Relaxed structures: P42/mnm NiF2(101) on P-31m PbSb2O6(11-20)

2 cells of NiF2(101) on 1 of PbSb2O6(11-20), with [10-1] along [0001]; the film is strained by −0.4% and −3.4% in the plane and +1.4% along its normal. The learned potential PET-MAD placed the film on the substrate, for up to three pairs of terminations. DFT then relaxed up to 6 Å on each side of the interface, with the rest of the substrate held and the rest of the film rigid, and the same atoms of each slab alone.

The strained slab of P42/mnm NiF2(101) alone (64 F and 32 Ni atoms), relaxed in r2SCAN+rVV10:
96
Lattice="5.35 0 0 0 9.2028 0 0 0 33.6" pbc="T T F"
F 1.902 0.056 7.009
F 4.578 4.026 7.007
F 1.902 4.657 7.01
F 4.578 8.626 7.009
Ni 3.477 0.792 7.78
Ni 0.802 3.287 7.78
Ni 3.478 5.393 7.78
Ni 0.802 7.889 7.78
F 5.101 1.747 8.48
F 2.426 2.332 8.479
F 5.102 6.348 8.479
F 2.427 6.934 8.479
F 3.535 0.047 9.604
F 0.86 4.031 9.604
F 3.535 4.647 9.604
F 0.861 8.634 9.605
Ni 5.159 0.907 10.323
Ni 2.484 3.171 10.323
Ni 5.159 5.508 10.323
Ni 2.485 7.773 10.322
F 1.417 1.742 11.106
F 4.092 2.336 11.105
F 1.417 6.344 11.106
F 4.092 6.937 11.106
F 5.189 0.031 12.13
F 2.513 4.046 12.13
F 5.189 4.632 12.13
F 2.514 8.649 12.13
Ni 1.442 0.888 12.912
Ni 4.117 3.189 12.911
Ni 1.442 5.49 12.912
Ni 4.117 7.79 12.911
F 3.01 1.787 13.705
F 0.333 2.291 13.704
F 3.01 6.388 13.705
F 0.333 6.892 13.704
F 4.18 4.086 14.705
F 1.505 4.591 14.704
F 4.18 8.687 14.705
F 1.505 9.193 14.704
Ni 3.072 0.888 15.497
Ni 0.397 3.189 15.496
Ni 3.072 5.49 15.497
Ni 0.397 7.79 15.496
F 4.64 1.787 16.29
F 1.963 2.291 16.29
F 4.64 6.388 16.29
F 1.963 6.892 16.29
F 0.461 4.086 17.291
F 3.135 4.591 17.29
F 0.461 8.687 17.291
F 3.135 9.193 17.29
Ni 4.703 0.888 18.083
Ni 2.027 3.189 18.082
Ni 4.703 5.49 18.083
Ni 2.027 7.79 18.082
F 0.921 1.787 18.876
F 3.594 2.291 18.875
F 0.921 6.388 18.876
F 3.594 6.892 18.875
F 2.091 4.086 19.876
F 4.766 4.591 19.875
F 2.091 8.687 19.876
F 4.766 9.193 19.875
Ni 0.983 0.888 20.668
Ni 3.658 3.189 20.668
Ni 0.983 5.49 20.668
Ni 3.658 7.79 20.668
F 2.551 1.787 21.461
F 5.224 2.291 21.461
F 2.551 6.388 21.461
F 5.224 6.892 21.461
F 1.03 0.002 22.455
F 3.704 4.077 22.454
F 1.03 4.604 22.455
F 3.704 8.679 22.454
Ni 2.606 0.87 23.236
Ni 5.28 3.21 23.236
Ni 2.606 5.471 23.236
Ni 5.28 7.811 23.236
F 4.195 1.767 23.953
F 1.519 2.311 23.952
F 4.195 6.368 23.953
F 1.519 6.913 23.952
F 2.673 0.016 25.086
F 5.345 4.061 25.085
F 2.673 4.618 25.086
F 5.345 8.662 25.085
Ni 4.294 1.014 25.756
Ni 1.619 3.064 25.753
Ni 4.294 5.615 25.756
Ni 1.619 7.665 25.753
F 0.48 1.758 26.552
F 3.155 2.323 26.551
F 0.48 6.36 26.552
F 3.155 6.924 26.551
